Relaxed structures: P6/mmm YB2(10-11) on Pbcn Mo2C(111)

6 cells of YB2(10-11) on 2 of Mo2C(111), with [1-10-1] along [10-1]; the film is strained by +2.8% and +0.7% in the plane and −0.4% along its normal. The learned potential PET-MAD placed the film on the substrate, for up to three pairs of terminations. DFT then relaxed up to 6 Å on each side of the interface, with the rest of the substrate held and the rest of the film rigid, and the same atoms of each slab alone.

The interface (72 B, 32 C, 64 Mo and 36 Y atoms), relaxed in r2SCAN+rVV10:
204
Lattice="7.0287 0 0 0.6869 13.9699 0 0 0 38.4" pbc="T T F"
Mo 6.858 2.314 7.05
Mo 3.688 9.299 7.05
C 0.022 0.194 7.06
C 3.88 7.178 7.06
Mo 2.11 0.304 7.225
C 5.54 3.854 7.191
Mo 5.968 7.289 7.225
C 2.369 10.839 7.191
Mo 5.05 0.101 7.659
Mo 1.879 7.086 7.659
C 3.545 1.608 7.804
Mo 4.08 5.192 7.826
C 7.402 8.593 7.804
Mo 0.909 12.177 7.826
C 1.997 5.015 7.87
C 5.855 12 7.87
Mo 6.957 5.028 8.2
Mo 3.786 12.013 8.2
Mo 2.075 2.986 8.393
Mo 5.933 9.971 8.393
Mo 4.972 2.689 8.902
Mo 1.802 9.674 8.902
Mo 0.218 0.824 9.223
Mo 4.076 7.809 9.223
Mo 3.099 0.556 9.74
Mo 6.957 7.541 9.74
Mo 2.129 5.606 10.015
Mo 5.987 12.591 10.015
C 1.654 2.014 10.195
C 7.08 5.465 10.213
C 5.512 8.999 10.195
C 3.909 12.45 10.213
Mo 4.988 5.305 10.401
Mo 1.818 12.29 10.401
Mo 0.214 3.433 10.782
Mo 4.072 10.418 10.782
C 5.165 3.28 10.952
C 3.583 6.79 10.983
C 1.994 10.264 10.952
C 7.441 13.775 10.983
Mo 3.092 3.183 11.197
Mo 6.95 10.167 11.197
Mo 5.301 1.25 11.473
Mo 2.13 8.235 11.473
Mo 1.189 0.937 11.961
Mo 5.046 7.922 11.961
Mo 7.214 6.069 12.222
Mo 4.043 13.053 12.222
Mo 6.968 12.736 12.745
Mo 3.098 5.785 12.771
Mo 5.317 3.86 12.986
Mo 2.107 10.795 12.98
C 4.829 0.213 13.225
C 3.237 3.72 13.211
C 7.058 10.648 13.207
C 1.639 7.199 13.255
Mo 1.149 3.605 13.44
Mo 4.977 10.507 13.464
Mo 3.386 1.69 13.743
Mo 7.231 8.639 13.819
C 1.279 1.57 13.917
C 3.574 12.021 13.934
C 6.721 5.038 14.042
C 5.135 8.482 14.053
Mo 6.244 1.462 14.204
Mo 3.03 8.382 14.329
Mo 2.131 13.467 14.403
Mo 5.252 6.451 14.602
Mo 1.189 6.139 15.042
Mo 5.045 13.127 14.96
Mo 3.358 4.347 15.199
Mo 7.16 11.227 15.236
Mo 3.068 10.962 15.635
Mo 6.271 3.968 15.809
Mo 1.48 2.079 15.916
Mo 5.306 9.081 16.054
C 1.608 12.429 16.104
Mo 4.329 1.841 16.362
C 6.45 1.994 16.39
C 4.846 5.407 16.433
C 3.225 8.913 16.43
Mo 1.13 8.644 16.561
Mo 7.193 13.91 16.61
Mo 3.337 6.846 16.809
C 5.087 13.864 17.032
C 6.728 10.149 17.131
Mo 3.056 13.595 17.057
Mo 1.527 4.403 17.247
C 1.297 6.616 17.237
Mo 5.519 11.916 17.614
C 2.626 2.432 17.736
Mo 6.316 6.229 17.789
Mo 1.216 11.362 17.762
Mo 4.062 4.078 17.895
Mo 3.592 10.199 18.118
Mo 0.939 1.263 18.569
B 7.144 13.344 18.808
B 2.393 3.138 19.191
Y 4.055 0.888 19.446
B 4.744 11.648 19.635
Y 6.466 3.405 19.674
B 4.715 5.234 19.655
Y 6.623 9.885 19.748
Y 1.865 5.706 19.78
B 6.943 7.379 19.766
Y 4.259 7.802 19.817
B 2.258 9.696 19.763
B 6.295 12.497 20.048
Y 2.221 12.47 20.057
B 3.85 3.63 20.189
B 6.228 5.902 20.308
B 1.503 8.198 20.431
B 3.901 10.368 20.432
B 1.525 1.006 20.493
B 4.588 2.696 21.68
B 7.178 11.875 21.741
B 7.027 5.001 21.761
B 2.372 7.347 21.797
B 4.78 9.584 21.814
B 2.154 0.348 21.87
Y 6.386 0.677 21.956
Y 1.84 3.08 22.022
Y 4.606 12.355 22.15
Y 4.264 5.41 22.153
Y 6.672 7.702 22.222
Y 2.067 10.041 22.247
B 3.729 1.105 22.521
B 6.164 3.414 22.487
B 1.567 5.748 22.547
B 6.433 10.379 22.537
B 3.986 8.078 22.572
B 1.932 12.761 22.621
B 4.499 0.309 24.014
B 6.923 2.597 23.995
B 2.343 4.924 24.023
B 4.78 7.253 24.055
B 7.218 9.59 24.058
B 2.686 11.926 24.061
Y 1.751 0.655 24.42
Y 4.208 2.983 24.42
Y 6.665 5.311 24.42
Y 2.094 7.64 24.42
Y 4.551 9.968 24.42
Y 7.009 12.296 24.42
B 6.082 1.028 24.809
B 1.511 3.356 24.809
B 3.969 5.685 24.809
B 6.426 8.013 24.809
B 1.855 10.341 24.809
B 4.312 12.67 24.809
B 6.857 0.212 26.317
B 2.286 2.54 26.317
B 4.743 4.868 26.317
B 7.201 7.197 26.317
B 2.629 9.525 26.317
B 5.087 11.853 26.317
Y 4.161 0.584 26.706
Y 6.618 2.913 26.706
Y 2.047 5.241 26.706
Y 4.504 7.569 26.706
Y 6.962 9.898 26.706
Y 2.39 12.226 26.706
B 1.469 0.95 27.085
B 3.926 3.279 27.085
B 6.383 5.607 27.085
B 1.812 7.935 27.085
B 4.27 10.264 27.085
B 6.727 12.592 27.085
B 2.238 0.142 28.641
B 4.695 2.47 28.641
B 7.153 4.798 28.641
B 2.582 7.127 28.641
B 5.039 9.455 28.641
B 7.496 11.783 28.641
Y 6.583 0.502 28.937
Y 2.012 2.83 28.937
Y 4.469 5.159 28.937
Y 6.927 7.487 28.937
Y 2.355 9.815 28.937
Y 4.813 12.144 28.937
B 3.856 0.904 29.384
B 6.313 3.232 29.384
B 1.742 5.56 29.384
B 4.199 7.889 29.384
B 6.656 10.217 29.384
B 2.085 12.545 29.384
B 4.707 0.008 30.902
B 0.136 2.337 30.902
B 2.593 4.665 30.902
B 5.051 6.994 30.902
B 0.479 9.322 30.902
B 2.937 11.65 30.902
Y 2.005 0.382 31.391
B 6.322 0.769 31.374
Y 4.462 2.71 31.391
B 1.75 3.098 31.374
Y 6.919 5.039 31.391
B 4.208 5.426 31.374
Y 2.348 7.367 31.391
B 6.665 7.754 31.374
Y 4.805 9.695 31.391
B 2.094 10.083 31.374
Y 7.263 12.023 31.391
B 4.551 12.411 31.374

The strained slab of P6/mmm YB2(10-11) alone (72 B and 36 Y atoms), relaxed in r2SCAN+rVV10:
108
Lattice="7.0287 0 0 0.6869 13.9699 0 0 0 25.6" pbc="T T F"
B 6.724 0.411 7.013
Y 4.009 0.802 7.004
B 2.153 2.739 7.013
Y 6.466 3.13 7.004
B 4.611 5.068 7.013
Y 1.895 5.458 7.004
B 7.068 7.396 7.013
Y 4.352 7.786 7.004
B 2.497 9.725 7.013
Y 6.81 10.115 7.004
B 4.954 12.053 7.013
Y 2.239 12.443 7.004
B 1.296 1.172 7.503
B 3.753 3.501 7.503
B 6.211 5.829 7.503
B 1.639 8.158 7.503
B 4.097 10.486 7.503
B 6.554 12.814 7.503
B 2.134 0.293 8.994
B 4.591 2.622 8.993
B 7.048 4.95 8.994
B 2.477 7.278 8.993
B 4.934 9.607 8.994
B 7.392 11.935 8.994
Y 6.421 0.715 9.427
Y 1.85 3.043 9.427
Y 4.307 5.372 9.427
Y 6.765 7.7 9.427
Y 2.193 10.028 9.427
Y 4.651 12.357 9.427
B 6.551 10.38 9.75
B 1.979 12.708 9.75
B 3.75 1.067 9.75
B 6.207 3.395 9.75
B 1.636 5.723 9.75
B 4.093 8.052 9.75
B 4.516 0.261 11.278
B 6.973 2.589 11.278
B 2.402 4.918 11.278
B 4.86 7.246 11.278
B 7.317 9.574 11.278
B 2.746 11.903 11.278
Y 1.815 0.636 11.658
Y 4.272 2.964 11.658
Y 6.73 5.292 11.658
Y 2.158 7.621 11.658
Y 4.616 9.949 11.658
Y 7.073 12.277 11.658
B 6.147 1.009 12.047
B 1.575 3.337 12.047
B 4.033 5.665 12.047
B 6.49 7.994 12.047
B 1.919 10.322 12.047
B 4.376 12.65 12.047
B 6.921 0.193 13.555
B 2.35 2.521 13.555
B 4.808 4.849 13.555
B 7.265 7.177 13.555
B 2.694 9.506 13.555
B 5.151 11.834 13.555
Y 4.225 0.565 13.943
Y 6.682 2.893 13.943
Y 2.111 5.222 13.943
Y 4.569 7.55 13.943
Y 7.026 9.879 13.943
Y 2.455 12.207 13.943
B 1.533 0.931 14.322
B 3.99 3.259 14.322
B 6.448 5.588 14.322
B 1.877 7.916 14.322
B 4.334 10.244 14.322
B 6.791 12.573 14.322
B 2.302 0.123 15.878
B 4.76 2.451 15.878
B 7.217 4.779 15.878
B 2.646 7.108 15.878
B 5.103 9.436 15.878
B 7.561 11.764 15.878
Y 6.648 0.483 16.174
Y 2.076 2.811 16.174
Y 4.534 5.139 16.174
Y 6.991 7.468 16.174
Y 2.42 9.796 16.174
Y 4.877 12.124 16.174
B 3.92 0.884 16.622
B 6.377 3.213 16.622
B 1.806 5.541 16.622
B 4.263 7.87 16.622
B 6.721 10.198 16.622
B 2.149 12.526 16.622
B 0.2 2.318 18.139
B 2.658 4.646 18.139
B 5.115 6.974 18.139
B 0.544 9.303 18.139
B 3.001 11.631 18.139
B 5.459 13.959 18.139
Y 2.069 0.363 18.628
B 6.386 0.75 18.612
Y 4.526 2.691 18.628
B 1.815 3.079 18.612
Y 6.984 5.019 18.628
B 4.272 5.407 18.612
Y 2.412 7.348 18.628
B 6.73 7.735 18.612
Y 4.87 9.676 18.628
B 2.158 10.064 18.612
Y 7.327 12.004 18.628
B 4.616 12.392 18.612

The interface (72 B, 32 C, 64 Mo and 36 Y atoms), relaxed in r2SCAN+rVV10:
204
Lattice="7.0287 0 0 0.6869 13.9699 0 0 0 38.4" pbc="T T F"
Mo 4.126 2.591 6.916
Mo 0.956 9.576 6.916
Mo 6.884 2.232 7.435
Mo 3.713 9.217 7.435
C 0.075 0.135 7.523
C 5.553 3.864 7.538
C 3.933 7.12 7.523
C 2.382 10.849 7.538
Mo 2.105 0.344 7.659
Mo 5.963 7.329 7.659
Mo 5.081 0.103 8.05
Mo 1.91 7.088 8.05
Mo 4.033 5.161 8.241
Mo 0.862 12.146 8.241
C 1.956 5.043 8.309
C 5.814 12.028 8.309
C 3.573 1.562 8.491
C 7.431 8.547 8.491
Mo 6.942 4.963 8.639
Mo 3.771 11.948 8.639
Mo 2.062 3.029 8.85
Mo 5.92 10.014 8.85
Mo 5.081 2.704 9.454
Mo 1.91 9.69 9.454
Mo 0.227 0.842 9.689
Mo 4.085 7.827 9.689
Mo 3.088 0.539 10.236
Mo 6.946 7.524 10.236
Mo 2.13 5.603 10.471
Mo 5.988 12.588 10.471
C 1.654 2.018 10.675
C 7.081 5.456 10.672
C 5.512 9.003 10.675
C 3.91 12.44 10.672
Mo 4.995 5.32 10.87
Mo 1.825 12.305 10.87
Mo 0.213 3.439 11.248
Mo 4.071 10.425 11.248
C 3.578 6.792 11.45
C 7.436 13.777 11.45
C 5.162 3.301 11.468
C 1.991 10.286 11.468
Mo 3.083 3.185 11.678
Mo 6.941 10.17 11.678
Mo 5.297 1.244 11.945
Mo 2.127 8.229 11.945
Mo 1.189 0.937 12.438
Mo 5.046 7.922 12.438
Mo 7.214 6.069 12.7
Mo 4.043 13.053 12.7
Mo 3.111 5.77 13.219
Mo 6.966 12.752 13.215
Mo 5.336 3.832 13.482
Mo 2.124 10.835 13.469
C 4.82 0.215 13.699
C 3.231 3.68 13.675
C 1.665 7.207 13.711
C 7.079 10.694 13.752
Mo 1.139 3.563 13.92
Mo 5.003 10.523 13.874
Mo 3.377 1.666 14.233
Mo 7.246 8.693 14.258
C 3.6 12.011 14.421
C 1.281 1.524 14.477
C 6.757 4.996 14.521
C 5.184 8.525 14.499
Mo 6.214 1.416 14.734
Mo 3.109 8.399 14.745
Mo 2.099 13.416 14.852
Mo 5.308 6.46 14.96
Mo 5.069 13.082 15.441
Mo 1.182 6.189 15.49
Mo 3.39 4.265 15.662
Mo 7.112 11.357 15.807
Mo 3.119 10.9 16.118
Mo 6.292 3.951 16.329
Mo 1.43 1.978 16.479
Mo 5.414 9.037 16.527
C 4.891 5.478 16.684
C 1.442 12.59 16.718
Mo 4.387 1.711 16.87
C 6.454 1.857 16.869
C 3.283 8.955 16.884
Mo 3.402 6.92 17.138
Mo 3.129 13.661 17.251
C 2.927 3.001 17.508
Mo 1.132 8.764 17.501
Mo 1.536 4.552 17.607
C 1.336 6.672 17.572
C 6.614 10.397 17.689
Mo 7.15 13.955 17.85
Mo 6.292 6.65 17.934
Mo 4.995 11.696 17.954
Mo 1.794 11.169 18.215
Mo 4.157 4.458 18.291
C 4.925 13.938 18.325
B 7.177 8.281 19.645
Y 4.392 9 19.607
B 3.285 11.387 19.577
B 4.814 6.126 19.691
B 5.461 13.313 19.68
B 2.372 3.909 19.822
B 7.034 1.471 19.851
Y 4.24 1.943 19.925
Y 6.685 4.174 19.937
Y 2.033 6.535 19.924
Y 2.514 13.732 20.035
Y 7.007 11.271 20.114
B 1.621 9.065 20.218
B 6.358 6.88 20.333
B 6.274 0.011 20.437
B 4.591 11.768 20.444
B 1.558 2.345 20.495
B 3.992 4.578 20.504
B 2.631 8.444 21.774
B 2.385 1.523 21.921
B 7.19 6.097 21.887
B 5.176 10.833 21.908
B 7.662 13.134 21.933
B 4.794 3.807 21.95
Y 2.465 11.165 22.126
Y 6.957 8.821 22.21
Y 6.669 1.877 22.299
Y 2.06 4.21 22.326
Y 4.511 6.552 22.258
Y 4.937 13.545 22.306
B 1.823 6.905 22.635
B 4.292 9.254 22.58
B 3.974 2.259 22.685
B 6.397 4.567 22.676
B 6.806 11.533 22.719
B 2.22 13.866 22.691
B 5.074 8.418 24.125
B 2.981 13.055 24.15
B 4.751 1.437 24.167
B 7.19 3.761 24.175
B 2.623 6.098 24.152
B 0.535 10.729 24.158
Y 2.039 1.806 24.542
Y 4.497 4.134 24.542
Y 6.954 6.463 24.542
Y 2.383 8.791 24.542
Y 4.84 11.119 24.542
Y 7.298 13.447 24.542
B 6.372 2.179 24.931
B 1.8 4.507 24.931
B 4.258 6.836 24.931
B 6.715 9.164 24.931
B 2.144 11.492 24.931
B 4.601 13.821 24.931
B 0.117 1.363 26.439
B 2.575 3.691 26.439
B 5.032 6.019 26.439
B 0.461 8.348 26.439
B 2.918 10.676 26.439
B 5.376 13.004 26.439
Y 4.45 1.735 26.827
Y 6.907 4.064 26.827
Y 2.336 6.392 26.827
Y 4.793 8.72 26.827
Y 7.251 11.049 26.827
Y 2.679 13.377 26.827
B 1.758 2.101 27.207
B 4.215 4.43 27.207
B 6.673 6.758 27.207
B 2.101 9.086 27.207
B 4.559 11.415 27.207
B 7.016 13.743 27.207
B 2.527 1.293 28.762
B 4.985 3.621 28.762
B 0.413 5.949 28.762
B 2.87 8.278 28.762
B 5.328 10.606 28.762
B 0.757 12.934 28.762
Y 6.872 1.653 29.058
Y 2.301 3.981 29.058
Y 4.758 6.31 29.058
Y 7.216 8.638 29.058
Y 2.644 10.966 29.058
Y 5.102 13.295 29.058
B 4.144 2.055 29.506
B 6.602 4.383 29.506
B 2.031 6.711 29.506
B 4.488 9.04 29.506
B 6.945 11.368 29.506
B 2.374 13.696 29.506
B 4.996 1.16 31.023
B 0.425 3.488 31.023
B 2.882 5.816 31.023
B 5.34 8.145 31.023
B 0.768 10.473 31.023
B 3.226 12.801 31.023
Y 2.294 1.533 31.512
B 6.611 1.921 31.496
Y 4.751 3.861 31.512
B 2.04 4.249 31.496
Y 7.208 6.19 31.512
B 4.497 6.577 31.496
Y 2.637 8.518 31.512
B 6.954 8.906 31.496
Y 5.094 10.846 31.512
B 2.383 11.234 31.496
Y 7.552 13.175 31.512
B 4.84 13.562 31.496

The interface (72 B, 32 C, 64 Mo and 36 Y atoms), relaxed in r2SCAN+rVV10:
204
Lattice="7.0287 0 0 0.6869 13.9699 0 0 0 38.4" pbc="T T F"
Mo 1.798 4.07 6.905
Mo 5.656 11.055 6.905
Mo 3.946 2.787 7.191
Mo 0.775 9.771 7.191
Mo 6.997 2.372 7.66
Mo 3.826 9.357 7.66
C 0.052 0.264 7.788
C 5.523 3.855 7.803
C 3.91 7.248 7.788
C 2.352 10.84 7.803
Mo 2.095 0.374 7.951
Mo 5.953 7.359 7.951
Mo 5.077 0.156 8.326
Mo 1.906 7.141 8.326
Mo 4.085 5.262 8.478
Mo 0.914 12.247 8.478
C 1.955 5.098 8.646
C 5.812 12.083 8.646
C 3.582 1.587 8.747
C 7.439 8.572 8.747
Mo 6.87 5.016 8.911
Mo 3.7 12.001 8.911
Mo 2.105 3.032 9.253
Mo 5.963 10.017 9.253
Mo 5.071 2.724 9.731
Mo 1.901 9.709 9.731
Mo 0.206 0.863 9.985
Mo 4.064 7.848 9.985
Mo 3.1 0.551 10.521
Mo 6.958 7.536 10.521
Mo 2.132 5.628 10.725
Mo 5.99 12.613 10.725
C 1.637 1.989 11.019
C 7.083 5.464 10.963
C 5.495 8.974 11.019
C 3.912 12.449 10.963
Mo 4.997 5.326 11.155
Mo 1.826 12.311 11.155
Mo 0.208 3.455 11.555
Mo 4.066 10.44 11.555
C 5.16 3.302 11.749
C 3.581 6.793 11.738
C 1.99 10.287 11.749
C 7.438 13.778 11.738
Mo 3.09 3.176 11.987
Mo 6.948 10.161 11.987
Mo 5.285 1.235 12.22
Mo 2.114 8.22 12.22
Mo 1.189 0.937 12.735
Mo 5.046 7.922 12.735
Mo 7.207 6.049 13.018
Mo 4.068 13.044 13.008
Mo 3.105 5.75 13.5
Mo 6.967 12.745 13.49
Mo 2.161 10.816 13.75
Mo 5.309 3.813 13.78
C 4.832 0.209 13.997
C 3.22 3.696 14.025
C 1.649 7.196 13.976
C 7.094 10.682 14.002
Mo 1.128 3.551 14.208
Mo 5.012 10.507 14.178
Mo 3.37 1.683 14.548
Mo 7.246 8.649 14.55
C 3.624 11.998 14.748
C 1.289 1.532 14.782
C 6.741 4.979 14.816
C 5.17 8.495 14.806
Mo 6.237 1.414 14.997
Mo 3.089 8.371 14.994
Mo 5.244 6.385 15.238
Mo 2.136 13.428 15.21
Mo 1.235 6.12 15.738
Mo 4.967 13.246 15.818
Mo 7.355 11.217 16.027
Mo 3.385 4.318 16.067
Mo 3.155 10.974 16.462
Mo 6.248 3.981 16.599
Mo 1.421 2.012 16.792
Mo 5.319 8.988 16.836
Mo 1.244 8.757 17.048
C 1.74 12.358 17.046
C 6.387 1.926 17.118
C 4.752 5.397 17.175
C 3.271 8.949 17.168
Mo 4.309 1.79 17.305
Mo 7.266 13.808 17.25
Mo 6.218 6.802 17.623
C 2.814 3.248 17.741
C 1.248 6.796 17.747
Mo 5.518 11.451 17.721
Mo 3.321 6.917 17.854
C 7.034 10.103 17.948
Mo 3.152 13.514 17.979
C 5.322 13.649 18.11
Mo 1.377 4.67 18.18
B 4.145 0.624 19.296
B 7.144 10.415 19.547
B 5.014 7.87 19.556
Y 3.156 9.921 19.622
Y 5.263 5.167 19.804
B 2.594 5.667 19.807
Y 0.197 0.733 19.899
B 7.194 3.493 19.851
B 2.625 12.645 19.894
Y 2.932 2.74 20.02
Y 0.747 7.542 19.998
Y 5.478 12.307 20.236
B 3.414 7.199 20.295
B 2.802 0.137 20.418
B 5.731 9.564 20.355
B 1.164 11.887 20.444
B 1 4.941 20.472
B 5.756 2.82 20.577
B 2.59 8.109 21.844
B 2.165 1.027 21.896
B 4.785 3.468 21.884
B 7.187 5.75 21.917
B 4.941 10.312 21.87
B 7.456 12.722 21.898
Y 4.922 0.731 22.215
Y 5.285 7.658 22.21
Y 0.666 9.997 22.195
Y 0.459 3.015 22.349
Y 2.885 5.348 22.295
Y 3.131 12.281 22.331
B 3.389 9.603 22.624
B 0.59 0.32 22.672
B 3.084 2.644 22.692
B 5.565 4.994 22.667
B 0.95 7.308 22.671
B 5.845 11.975 22.731
B 6.847 1.121 24.165
B 2.316 3.465 24.181
B 4.765 5.807 24.163
B 7.205 8.125 24.157
B 2.605 10.409 24.151
B 5.081 12.781 24.176
Y 2.532 0.758 24.548
Y 4.989 3.087 24.548
Y 0.418 5.415 24.548
Y 2.876 7.743 24.548
Y 5.333 10.072 24.548
Y 0.762 12.4 24.548
B 5.229 0.385 24.937
B 0.657 2.713 24.937
B 3.115 5.042 24.937
B 5.572 7.37 24.937
B 1.001 9.698 24.937
B 3.458 12.027 24.937
B 4.454 1.202 26.445
B 6.912 3.53 26.445
B 2.34 5.858 26.445
B 4.798 8.187 26.445
B 7.255 10.515 26.445
B 2.684 12.843 26.445
Y 0.122 0.829 26.834
Y 2.579 3.157 26.834
Y 5.037 5.486 26.834
Y 0.465 7.814 26.834
Y 2.923 10.142 26.834
Y 5.38 12.47 26.834
B 2.814 0.463 27.213
B 5.271 2.791 27.213
B 0.7 5.12 27.213
B 3.157 7.448 27.213
B 5.615 9.776 27.213
B 1.043 12.105 27.213
B 2.045 1.271 28.768
B 4.502 3.6 28.768
B 6.959 5.928 28.768
B 2.388 8.256 28.768
B 4.845 10.585 28.768
B 7.303 12.913 28.768
Y 4.728 0.911 29.065
Y 7.186 3.24 29.065
Y 2.614 5.568 29.065
Y 5.072 7.896 29.065
Y 7.529 10.224 29.065
Y 2.958 12.553 29.065
B 0.427 0.509 29.512
B 2.884 2.838 29.512
B 5.342 5.166 29.512
B 0.77 7.494 29.512
B 3.228 9.823 29.512
B 5.685 12.151 29.512
B 6.604 1.405 31.03
B 2.033 3.733 31.03
B 4.49 6.061 31.03
B 6.947 8.39 31.03
B 2.376 10.718 31.03
B 4.833 13.046 31.03
B 4.989 0.644 31.502
Y 2.278 1.031 31.519
B 0.418 2.972 31.502
Y 4.735 3.36 31.519
B 2.876 5.3 31.502
Y 7.193 5.688 31.519
B 5.333 7.629 31.502
Y 2.621 8.016 31.519
B 0.762 9.957 31.502
Y 5.079 10.344 31.519
B 3.219 12.285 31.502
Y 7.536 12.673 31.519
